Relaxed structures from a DFT study of N on C's site at the antiphase boundary on (110) in SiC (F-43m)

They can include metastable forms and reference structures, such as a clean host or a free molecule. Learned potentials proposed many of the starting structures, and made any amorphous part.

A guest at one site (C175NSi176, charge +1), relaxed in r2SCAN:
352
Lattice="6.1609 -8.7129 0 6.1609 8.7129 0 0 0 34.0665" pbc="T T T"
Si 4.619 -6.329 0.669
Si 7.702 -6.329 0.669
C 6.161 -5.24 0.685
Si 1.539 -1.972 0.668
Si 4.62 -1.971 0.667
Si 7.701 -1.971 0.667
Si 10.782 -1.972 0.668
C 3.08 -0.882 0.682
C 6.161 -0.883 0.681
C 9.241 -0.882 0.682
Si 4.621 2.384 0.667
Si 7.7 2.384 0.667
C 3.08 3.474 0.681
C 6.161 3.474 0.681
C 9.241 3.474 0.681
C 6.161 7.831 0.682
Si 6.161 -8.506 2.22
Si 3.078 -4.147 2.217
Si 6.161 -4.142 2.214
Si 9.243 -4.147 2.217
C 4.619 -3.059 2.211
C 7.702 -3.059 2.211
Si 3.082 0.207 2.219
Si 6.161 0.209 2.217
Si 9.239 0.207 2.219
C 1.54 1.295 2.212
C 4.621 1.296 2.208
C 7.701 1.296 2.208
C 10.781 1.295 2.212
Si 6.161 4.565 2.218
C 4.621 5.654 2.209
C 7.7 5.654 2.209
Si 4.613 -6.328 3.733
Si 7.708 -6.328 3.733
Si 1.539 -1.974 3.738
Si 4.622 -1.97 3.736
Si 7.699 -1.97 3.736
Si 10.782 -1.974 3.738
Si 4.623 2.385 3.734
Si 7.698 2.385 3.734
C 6.161 -5.245 3.784
C 3.079 -0.884 3.783
C 6.161 -0.885 3.78
C 9.242 -0.884 3.783
C 3.081 3.472 3.776
C 6.161 3.472 3.777
C 9.24 3.472 3.776
C 6.161 7.829 3.782
Si 6.161 -8.509 5.33
Si 3.076 -4.148 5.32
Si 6.161 -4.124 5.281
Si 9.245 -4.148 5.321
C 4.626 -3.074 5.266
C 7.696 -3.074 5.266
Si 3.083 0.213 5.328
Si 6.161 0.214 5.326
Si 9.238 0.213 5.328
C 1.53 1.308 5.264
C 4.619 1.296 5.254
C 7.702 1.296 5.254
C 10.791 1.308 5.264
Si 6.161 4.566 5.325
C 4.619 5.648 5.256
C 7.703 5.648 5.256
Si 4.615 -6.347 6.783
Si 7.706 -6.347 6.783
Si 1.54 -1.984 6.779
Si 4.62 -1.972 6.779
Si 7.702 -1.972 6.779
Si 10.781 -1.984 6.779
Si 4.619 2.372 6.778
Si 7.703 2.372 6.778
N 6.161 -5.26 6.858
C 3.077 -0.884 6.905
C 6.161 -0.885 6.909
C 9.244 -0.884 6.905
C 3.056 3.472 6.913
C 6.161 3.473 6.909
C 9.265 3.472 6.912
C 6.161 7.824 6.911
C 6.161 -4.564 8.355
C 3.074 -0.188 8.384
C 6.161 -0.195 8.392
C 9.247 -0.188 8.384
C 3.082 4.155 8.396
C 6.161 4.157 8.395
C 9.239 4.155 8.396
C 6.161 8.504 8.399
Si 4.602 -3.455 8.515
Si 7.719 -3.455 8.515
Si 1.525 0.89 8.54
Si 4.621 0.9 8.527
Si 7.701 0.9 8.527
Si 10.797 0.89 8.54
Si 4.624 5.251 8.528
Si 7.697 5.251 8.528
Si 6.161 -5.678 9.978
C 4.625 -2.384 10.038
C 7.696 -2.384 10.038
Si 3.077 -1.297 9.975
Si 6.161 -1.294 9.975
Si 9.244 -1.297 9.975
C 4.62 1.975 10.049
C 7.701 1.975 10.049
Si 3.084 3.057 9.983
Si 6.161 3.058 9.981
Si 9.238 3.057 9.983
C 4.618 6.329 10.049
C 7.703 6.329 10.049
Si 6.161 7.406 9.985
C 1.542 1.972 10.05
C 10.78 1.972 10.05
C 6.161 -4.559 11.507
C 3.082 -0.206 11.524
C 6.161 -0.205 11.524
C 9.239 -0.206 11.524
C 3.08 4.152 11.526
C 6.161 4.153 11.526
C 9.242 4.152 11.525
C 6.161 8.507 11.527
Si 4.619 -3.473 11.562
Si 7.703 -3.473 11.562
Si 1.541 0.878 11.572
Si 4.621 0.883 11.567
Si 7.7 0.883 11.567
Si 10.78 0.878 11.572
Si 4.62 5.239 11.569
Si 7.701 5.239 11.569
Si 6.161 -5.657 13.079
C 4.621 -2.387 13.09
C 7.7 -2.387 13.09
Si 3.081 -1.299 13.084
Si 6.161 -1.298 13.083
Si 9.241 -1.299 13.084
C 1.54 1.971 13.093
C 4.621 1.971 13.094
C 7.701 1.971 13.094
C 10.781 1.971 13.093
Si 3.081 3.059 13.085
Si 6.161 3.059 13.085
Si 9.24 3.059 13.085
C 4.62 6.327 13.095
C 7.701 6.327 13.095
Si 6.161 7.414 13.087
C 6.161 -4.564 14.615
Si 4.62 -3.474 14.632
Si 7.701 -3.474 14.632
C 3.081 -0.207 14.621
C 6.161 -0.207 14.621
C 9.241 -0.207 14.621
Si 1.54 0.882 14.635
Si 4.621 0.882 14.634
Si 7.701 0.882 14.634
Si 10.781 0.882 14.635
C 3.08 4.149 14.622
C 6.161 4.15 14.623
C 9.241 4.149 14.622
Si 4.621 5.239 14.635
Si 7.701 5.239 14.635
C 6.161 8.506 14.623
Si 6.161 -5.654 16.169
C 4.621 -2.386 16.164
C 7.701 -2.386 16.164
Si 3.08 -1.298 16.171
Si 6.161 -1.298 16.17
Si 9.241 -1.298 16.171
C 1.54 1.971 16.166
C 4.62 1.97 16.166
C 7.701 1.97 16.166
C 10.781 1.971 16.166
Si 3.08 3.059 16.171
Si 6.161 3.059 16.172
Si 9.241 3.059 16.171
C 4.62 6.327 16.167
C 7.701 6.327 16.167
Si 6.161 7.415 16.172
C 6.161 -4.564 17.708
Si 4.62 -3.474 17.707
Si 7.701 -3.474 17.707
C 3.08 -0.207 17.71
C 6.161 -0.207 17.71
C 9.241 -0.207 17.71
Si 1.54 0.882 17.708
Si 4.62 0.882 17.708
Si 7.701 0.882 17.708
Si 10.781 0.882 17.708
C 3.08 4.149 17.711
C 6.161 4.149 17.711
C 9.241 4.149 17.711
Si 4.62 5.238 17.708
Si 7.701 5.238 17.708
C 6.161 8.506 17.711
C 4.62 -2.386 19.238
C 7.701 -2.386 19.238
C 1.54 1.97 19.238
C 4.62 1.97 19.238
C 7.701 1.97 19.238
C 10.781 1.97 19.238
C 4.62 6.327 19.239
C 7.701 6.327 19.239
Si 6.161 -5.655 19.257
Si 3.08 -1.299 19.258
Si 6.161 -1.299 19.258
Si 9.241 -1.299 19.258
Si 3.08 3.058 19.258
Si 6.161 3.058 19.258
Si 9.241 3.058 19.258
Si 6.161 7.414 19.259
C 6.161 -4.562 20.807
Si 4.62 -3.475 20.774
Si 7.701 -3.475 20.774
C 3.08 -0.205 20.808
C 6.161 -0.206 20.808
C 9.241 -0.205 20.808
Si 1.54 0.881 20.774
Si 4.62 0.881 20.774
Si 7.701 0.881 20.774
Si 10.781 0.881 20.774
C 3.08 4.151 20.808
C 6.161 4.151 20.808
C 9.241 4.151 20.808
Si 4.62 5.238 20.774
Si 7.701 5.238 20.774
C 6.161 8.508 20.808
C 4.62 -2.383 22.286
C 7.701 -2.383 22.286
C 1.54 1.973 22.286
C 4.62 1.973 22.286
C 7.701 1.973 22.286
C 10.781 1.973 22.286
C 4.62 6.33 22.286
C 7.701 6.33 22.286
Si 6.161 -5.658 22.361
Si 3.08 -1.302 22.362
Si 6.161 -1.302 22.361
Si 9.241 -1.302 22.362
Si 3.08 3.055 22.362
Si 6.161 3.055 22.362
Si 9.241 3.055 22.362
Si 6.161 7.411 22.362
Si 4.62 -3.464 23.811
Si 7.701 -3.464 23.811
Si 1.54 0.892 23.811
Si 4.62 0.892 23.811
Si 7.701 0.892 23.811
Si 10.781 0.892 23.811
Si 4.62 5.248 23.811
Si 7.701 5.248 23.811
C 6.161 -4.558 23.941
C 3.08 -0.201 23.941
C 6.161 -0.201 23.941
C 9.241 -0.201 23.941
C 3.08 4.155 23.941
C 6.161 4.155 23.941
C 9.241 4.155 23.941
C 6.161 8.512 23.942
C 6.161 -5.244 25.428
C 3.08 -0.888 25.428
C 6.161 -0.888 25.428
C 9.241 -0.888 25.428
C 3.08 3.468 25.428
C 6.161 3.468 25.428
C 9.241 3.468 25.428
C 6.161 7.825 25.428
Si 4.62 -6.338 25.557
Si 7.701 -6.338 25.557
Si 1.54 -1.982 25.557
Si 4.62 -1.982 25.557
Si 7.701 -1.982 25.557
Si 10.781 -1.982 25.557
Si 4.62 2.375 25.557
Si 7.701 2.375 25.557
Si 6.161 -8.5 27.007
Si 3.08 -4.144 27.007
Si 6.161 -4.144 27.007
Si 9.241 -4.144 27.007
Si 3.08 0.212 27.007
Si 6.161 0.212 27.007
Si 9.241 0.212 27.007
Si 6.161 4.569 27.007
C 4.62 -3.063 27.083
C 7.701 -3.063 27.083
C 1.54 1.294 27.084
C 4.62 1.294 27.083
C 7.701 1.294 27.083
C 10.781 1.294 27.084
C 4.62 5.65 27.083
C 7.701 5.65 27.083
Si 4.62 -6.327 28.595
Si 7.701 -6.327 28.595
C 6.161 -5.24 28.562
Si 1.54 -1.971 28.594
Si 4.62 -1.971 28.594
Si 7.701 -1.971 28.594
Si 10.781 -1.971 28.594
C 3.08 -0.884 28.562
C 6.161 -0.884 28.562
C 9.241 -0.884 28.562
Si 4.62 2.386 28.594
Si 7.701 2.386 28.594
C 3.08 3.472 28.562
C 6.161 3.472 28.561
C 9.241 3.472 28.562
C 6.161 7.829 28.562
Si 6.161 -8.504 30.111
Si 3.08 -4.147 30.11
Si 6.161 -4.147 30.111
Si 9.241 -4.147 30.11
C 4.62 -3.06 30.131
C 7.701 -3.06 30.131
Si 3.08 0.209 30.11
Si 6.161 0.209 30.11
Si 9.241 0.209 30.11
C 1.54 1.297 30.132
C 4.62 1.297 30.131
C 7.701 1.297 30.131
C 10.781 1.297 30.132
Si 6.161 4.566 30.11
C 4.62 5.653 30.131
C 7.701 5.653 30.131
Si 4.62 -6.328 31.661
Si 7.701 -6.328 31.661
C 6.161 -5.239 31.66
Si 1.54 -1.972 31.661
Si 4.62 -1.972 31.661
Si 7.701 -1.972 31.661
Si 10.781 -1.972 31.661
C 3.08 -0.882 31.659
C 6.161 -0.883 31.659
C 9.241 -0.882 31.659
Si 4.621 2.385 31.66
Si 7.701 2.385 31.66
C 3.08 3.474 31.659
C 6.161 3.474 31.659
C 9.241 3.474 31.659
C 6.161 7.831 31.66
Si 6.161 -8.505 33.198
Si 3.08 -4.149 33.197
Si 6.161 -4.148 33.198
Si 9.242 -4.149 33.197
C 4.62 -3.06 33.204
C 7.701 -3.06 33.204
Si 3.08 0.208 33.197
Si 6.161 0.208 33.197
Si 9.241 0.208 33.197
C 1.54 1.297 33.205
C 4.62 1.296 33.203
C 7.701 1.296 33.203
C 10.781 1.297 33.205
Si 6.161 4.564 33.197
C 4.62 5.653 33.203
C 7.701 5.653 33.203

A guest at one site (C175NSi176, charge +1), relaxed in r2SCAN:
352
Lattice="6.1609 -8.7129 0 6.1609 8.7129 0 0 0 34.0665" pbc="T T T"
Si 4.618 -6.328 0.667
Si 7.701 -6.324 0.673
C 6.16 -5.239 0.685
Si 1.54 -1.973 0.669
Si 4.623 -1.973 0.669
Si 7.701 -1.971 0.667
Si 10.78 -1.973 0.669
C 3.081 -0.883 0.686
C 6.161 -0.883 0.681
C 9.241 -0.883 0.681
Si 4.623 2.385 0.667
Si 7.701 2.385 0.667
C 3.081 3.474 0.685
C 6.161 3.475 0.682
C 9.241 3.475 0.682
C 6.161 7.83 0.686
Si 6.155 -8.504 2.217
Si 3.08 -4.15 2.22
Si 6.163 -4.146 2.219
Si 9.239 -4.146 2.219
C 4.62 -3.059 2.215
C 7.701 -3.059 2.21
Si 3.087 0.209 2.217
Si 6.163 0.208 2.217
Si 9.239 0.208 2.217
C 1.54 1.292 2.23
C 4.621 1.297 2.207
C 7.701 1.297 2.207
C 10.781 1.297 2.207
Si 6.162 4.563 2.22
C 4.622 5.654 2.215
C 7.701 5.654 2.211
Si 4.616 -6.329 3.732
Si 7.701 -6.313 3.721
Si 1.54 -1.979 3.741
Si 4.624 -1.97 3.743
Si 7.701 -1.969 3.738
Si 10.779 -1.97 3.742
Si 4.625 2.384 3.732
Si 7.701 2.383 3.736
C 6.167 -5.253 3.788
C 3.069 -0.872 3.786
C 6.159 -0.882 3.777
C 9.243 -0.882 3.777
C 3.074 3.46 3.788
C 6.16 3.471 3.777
C 9.243 3.471 3.777
C 6.173 7.841 3.786
N 1.54 1.305 5.245
Si 6.14 -8.513 5.327
Si 3.08 -4.149 5.327
Si 6.162 -4.138 5.325
Si 9.24 -4.138 5.325
C 4.62 -3.063 5.254
C 7.701 -3.06 5.253
Si 3.101 0.199 5.327
Si 6.162 0.208 5.328
Si 9.24 0.208 5.328
C 4.604 1.298 5.253
C 7.701 1.296 5.253
C 10.799 1.298 5.253
Si 6.161 4.564 5.327
C 7.701 5.648 5.254
C 4.622 5.65 5.254
Si 4.615 -6.34 6.784
Si 7.701 -6.339 6.788
Si 1.54 -1.989 6.778
Si 4.619 -1.977 6.776
Si 7.701 -1.979 6.779
Si 10.783 -1.977 6.776
Si 4.626 2.373 6.784
Si 7.701 2.373 6.781
C 6.163 -5.254 6.888
C 3.065 -0.869 6.901
C 6.159 -0.884 6.907
C 9.244 -0.884 6.908
C 3.079 3.459 6.888
C 6.161 3.469 6.906
C 9.241 3.469 6.906
C 6.176 7.844 6.901
C 6.164 -4.561 8.38
C 3.082 -0.2 8.39
C 6.161 -0.199 8.393
C 9.241 -0.199 8.393
C 3.077 4.152 8.38
C 6.161 4.155 8.392
C 9.241 4.155 8.392
C 6.16 8.513 8.39
Si 4.617 -3.464 8.523
Si 7.701 -3.461 8.522
Si 1.54 0.875 8.53
Si 4.624 0.894 8.531
Si 7.701 0.894 8.529
Si 10.778 0.894 8.531
Si 4.625 5.249 8.523
Si 7.701 5.247 8.53
Si 6.158 -5.657 9.975
C 4.623 -2.386 10.044
C 7.701 -2.385 10.044
Si 3.082 -1.306 9.979
Si 6.162 -1.301 9.978
Si 9.24 -1.301 9.978
C 1.54 1.975 10.032
C 4.621 1.974 10.047
C 7.701 1.974 10.048
C 10.781 1.974 10.047
Si 3.083 3.056 9.975
Si 6.162 3.056 9.98
Si 9.24 3.056 9.98
C 4.618 6.327 10.043
C 7.701 6.329 10.046
Si 6.159 7.407 9.979
C 6.162 -4.562 11.521
C 3.081 -0.205 11.52
C 6.161 -0.205 11.524
C 9.241 -0.205 11.524
C 3.08 4.151 11.521
C 6.161 4.152 11.525
C 9.241 4.152 11.525
C 6.16 8.508 11.52
Si 4.621 -3.476 11.565
Si 7.701 -3.475 11.565
Si 1.54 0.881 11.561
Si 4.622 0.882 11.566
Si 7.701 0.882 11.567
Si 10.781 0.882 11.566
Si 4.62 5.237 11.565
Si 7.701 5.238 11.567
Si 6.161 -5.655 13.081
C 4.621 -2.386 13.092
C 7.701 -2.387 13.092
Si 3.081 -1.299 13.082
Si 6.161 -1.299 13.083
Si 9.241 -1.299 13.083
C 1.54 1.97 13.088
C 4.621 1.97 13.093
C 7.701 1.97 13.094
C 10.782 1.97 13.093
Si 3.081 3.057 13.081
Si 6.161 3.058 13.083
Si 9.241 3.058 13.083
C 4.621 6.327 13.092
C 7.701 6.327 13.093
Si 6.161 7.414 13.082
C 6.161 -4.564 14.619
Si 4.621 -3.474 14.632
Si 7.701 -3.475 14.632
C 3.081 -0.207 14.62
C 6.161 -0.207 14.621
C 9.241 -0.207 14.621
Si 1.54 0.882 14.63
Si 4.621 0.882 14.633
Si 7.701 0.882 14.633
Si 10.781 0.882 14.633
C 3.08 4.149 14.619
C 6.161 4.149 14.621
C 9.241 4.149 14.621
Si 4.621 5.238 14.632
Si 7.701 5.239 14.633
C 6.161 8.506 14.62
Si 6.161 -5.654 16.169
C 4.621 -2.386 16.165
C 7.701 -2.386 16.165
Si 3.081 -1.298 16.169
Si 6.161 -1.298 16.17
Si 9.241 -1.298 16.17
C 1.54 1.97 16.163
C 4.621 1.97 16.165
C 7.701 1.97 16.166
C 10.782 1.97 16.165
Si 3.081 3.059 16.169
Si 6.161 3.059 16.17
Si 9.241 3.059 16.17
C 4.621 6.327 16.165
C 7.701 6.327 16.165
Si 6.161 7.415 16.169
C 6.161 -4.564 17.709
Si 4.621 -3.474 17.706
Si 7.701 -3.474 17.706
C 3.081 -0.207 17.71
C 6.161 -0.207 17.71
C 9.241 -0.207 17.71
Si 1.54 0.882 17.705
Si 4.621 0.882 17.706
Si 7.701 0.882 17.707
Si 10.782 0.882 17.706
C 3.08 4.149 17.709
C 6.161 4.149 17.71
C 9.241 4.149 17.71
Si 4.621 5.239 17.706
Si 7.701 5.239 17.706
C 6.161 8.506 17.71
C 4.621 -2.386 19.238
C 7.701 -2.386 19.238
C 1.54 1.97 19.237
C 4.621 1.97 19.238
C 7.701 1.97 19.238
C 10.782 1.97 19.238
C 4.621 6.327 19.238
C 7.701 6.327 19.238
Si 6.161 -5.655 19.256
Si 3.08 -1.298 19.257
Si 6.161 -1.299 19.257
Si 9.241 -1.299 19.257
Si 3.081 3.058 19.256
Si 6.161 3.058 19.257
Si 9.241 3.058 19.257
Si 6.161 7.414 19.257
C 6.161 -4.562 20.807
Si 4.621 -3.475 20.773
Si 7.701 -3.475 20.773
C 3.08 -0.205 20.808
C 6.161 -0.205 20.808
C 9.241 -0.205 20.808
Si 1.54 0.882 20.773
Si 4.621 0.882 20.773
Si 7.701 0.882 20.773
Si 10.782 0.882 20.773
C 3.08 4.151 20.807
C 6.161 4.151 20.808
C 9.241 4.151 20.808
Si 4.621 5.238 20.773
Si 7.701 5.238 20.773
C 6.161 8.508 20.808
C 4.621 -2.383 22.286
C 7.701 -2.383 22.286
C 1.54 1.973 22.286
C 4.621 1.973 22.286
C 7.701 1.973 22.286
C 10.782 1.973 22.286
C 4.621 6.33 22.286
C 7.701 6.33 22.286
Si 6.161 -5.658 22.361
Si 3.08 -1.301 22.361
Si 6.161 -1.302 22.361
Si 9.241 -1.302 22.361
Si 3.081 3.055 22.361
Si 6.161 3.055 22.361
Si 9.241 3.055 22.361
Si 6.161 7.411 22.361
Si 4.621 -3.464 23.81
Si 7.701 -3.464 23.81
Si 1.54 0.892 23.811
Si 4.621 0.892 23.81
Si 7.701 0.892 23.81
Si 10.782 0.892 23.81
Si 4.621 5.249 23.81
Si 7.701 5.249 23.81
C 6.161 -4.557 23.942
C 3.08 -0.201 23.942
C 6.161 -0.201 23.942
C 9.241 -0.201 23.942
C 3.08 4.156 23.942
C 6.161 4.156 23.942
C 9.241 4.156 23.942
C 6.161 8.512 23.942
C 6.161 -5.244 25.429
C 3.08 -0.887 25.429
C 6.161 -0.887 25.428
C 9.241 -0.887 25.428
C 3.08 3.469 25.429
C 6.161 3.469 25.428
C 9.241 3.469 25.428
C 6.161 7.826 25.429
Si 4.621 -6.338 25.557
Si 7.701 -6.338 25.557
Si 1.54 -1.981 25.557
Si 4.621 -1.981 25.557
Si 7.701 -1.981 25.557
Si 10.782 -1.981 25.557
Si 4.621 2.375 25.557
Si 7.701 2.375 25.556
Si 6.161 -8.5 27.007
Si 3.08 -4.143 27.006
Si 6.161 -4.144 27.006
Si 9.241 -4.144 27.006
Si 3.081 0.213 27.007
Si 6.161 0.213 27.006
Si 9.241 0.213 27.006
Si 6.161 4.569 27.006
C 4.621 -3.062 27.084
C 7.701 -3.062 27.084
C 1.54 1.294 27.085
C 4.621 1.294 27.084
C 7.701 1.294 27.084
C 10.782 1.294 27.084
C 4.621 5.651 27.084
C 7.701 5.651 27.084
Si 4.621 -6.327 28.594
Si 7.701 -6.327 28.596
C 6.161 -5.24 28.563
Si 1.54 -1.97 28.594
Si 4.621 -1.97 28.594
Si 7.701 -1.97 28.594
Si 10.782 -1.97 28.594
C 3.08 -0.883 28.563
C 6.161 -0.884 28.562
C 9.241 -0.884 28.562
Si 4.621 2.386 28.594
Si 7.701 2.386 28.594
C 3.081 3.473 28.563
C 6.161 3.473 28.562
C 9.241 3.473 28.562
C 6.161 7.83 28.563
Si 6.161 -8.503 30.111
Si 3.08 -4.147 30.11
Si 6.161 -4.147 30.11
Si 9.241 -4.147 30.11
C 4.621 -3.059 30.132
C 7.701 -3.06 30.132
Si 3.081 0.21 30.111
Si 6.161 0.21 30.11
Si 9.241 0.21 30.11
C 1.54 1.297 30.135
C 4.621 1.297 30.132
C 7.701 1.297 30.131
C 10.782 1.297 30.132
Si 6.161 4.566 30.11
C 4.621 5.654 30.132
C 7.701 5.654 30.132
Si 4.62 -6.328 31.66
Si 7.701 -6.327 31.664
C 6.161 -5.239 31.661
Si 1.54 -1.971 31.661
Si 4.621 -1.971 31.661
Si 7.701 -1.971 31.66
Si 10.781 -1.971 31.661
C 3.08 -0.882 31.662
C 6.161 -0.882 31.659
C 9.241 -0.882 31.659
Si 4.621 2.385 31.66
Si 7.701 2.385 31.66
C 3.081 3.474 31.661
C 6.161 3.475 31.66
C 9.241 3.475 31.66
C 6.161 7.831 31.662
Si 6.159 -8.505 33.199
Si 3.08 -4.148 33.197
Si 6.161 -4.148 33.197
Si 9.241 -4.148 33.197
C 4.621 -3.06 33.205
C 7.701 -3.06 33.204
Si 3.082 0.208 33.199
Si 6.162 0.208 33.197
Si 9.241 0.208 33.197
C 1.54 1.296 33.213
C 4.621 1.297 33.204
C 7.701 1.297 33.203
C 10.781 1.297 33.204
Si 6.161 4.565 33.197
C 4.621 5.653 33.205
C 7.701 5.654 33.205
